Relaxed point defects in Rb2SiBeO4 (P63mc)

Each is one defect in a periodic cell, named by the atoms that it adds and removes. Nearby atoms may have rearranged, and its site needn't be the most stable one. Unless it was free, the lattice is the bulk crystal's, which may come from another functional.

Al in place of one Be atom (AlBe7O32Rb16Si8, charge +1), loosely relaxed in r2SCAN:
64
Lattice="-5.3266 0 9.1925 -5.3266 0 -9.1925 -5.3266 -9.2259 0" pbc="T T T"
Rb -7.919 -4.57 -6.475
Rb -5.329 -0.089 -6.475
Al -10.655 -6.153 -5.928
Be -7.995 -1.536 -5.909
O -9.268 -6.956 -5.286
O -6.645 -2.316 -5.313
Si -7.934 -7.723 -4.663
Si -5.33 -3.076 -4.686
Rb -7.973 -1.544 -3.092
Rb -2.685 -1.543 -3.092
O -13.331 -7.697 -3.028
O -7.98 -7.698 -3.028
Rb -10.654 -6.156 -3.041
O -10.656 -3.06 -3.028
O -5.328 -3.074 -3.038
Rb -7.991 -4.601 -1.833
Rb -5.329 -0.013 -1.818
Be -13.321 -7.698 -1.308
Be -7.991 -7.698 -1.308
Be -10.656 -3.066 -1.305
Be -5.329 -3.068 -1.32
O -11.974 -6.911 -0.707
O -9.338 -6.911 -0.706
O -6.648 -6.913 -0.713
O -10.656 -4.631 -0.711
O -5.329 -4.626 -0.714
O -9.309 -2.296 -0.709
O -6.674 -2.299 -0.705
O -3.983 -2.299 -0.706
O -7.994 -0.019 -0.705
O -2.664 -0.018 -0.705
Si -10.656 -6.149 -0.083
Si -5.329 -6.15 -0.144
Si -7.993 -1.54 -0.086
Si -2.665 -1.539 -0.086
Rb -13.296 -7.706 1.496
Rb -8.016 -7.707 1.493
O -5.33 -6.151 1.525
Rb -10.656 -3.076 1.475
Rb -5.33 -3.049 1.497
O -10.655 -6.15 1.566
O -7.994 -1.537 1.567
O -2.664 -1.537 1.567
Rb -8.068 -4.568 2.716
Rb -5.329 -0.005 2.728
Be -10.655 -6.154 3.276
Be -7.99 -1.537 3.283
O -13.31 -9.218 3.887
O -8.001 -9.216 3.886
O -6.717 -6.953 3.906
O -11.991 -6.934 3.883
O -9.32 -6.935 3.882
O -10.655 -4.595 3.876
O -5.329 -4.552 3.911
O -9.34 -2.317 3.88
O -6.65 -2.306 3.889
O -4.009 -2.305 3.888
Si -8.049 -7.722 4.529
Si -5.329 -3.011 4.53
Rb -10.657 -6.132 6.073
Rb -5.329 -0.01 7.333
Rb -7.995 -4.601 7.361
O -9.337 -6.913 8.479
O -6.676 -2.296 8.483
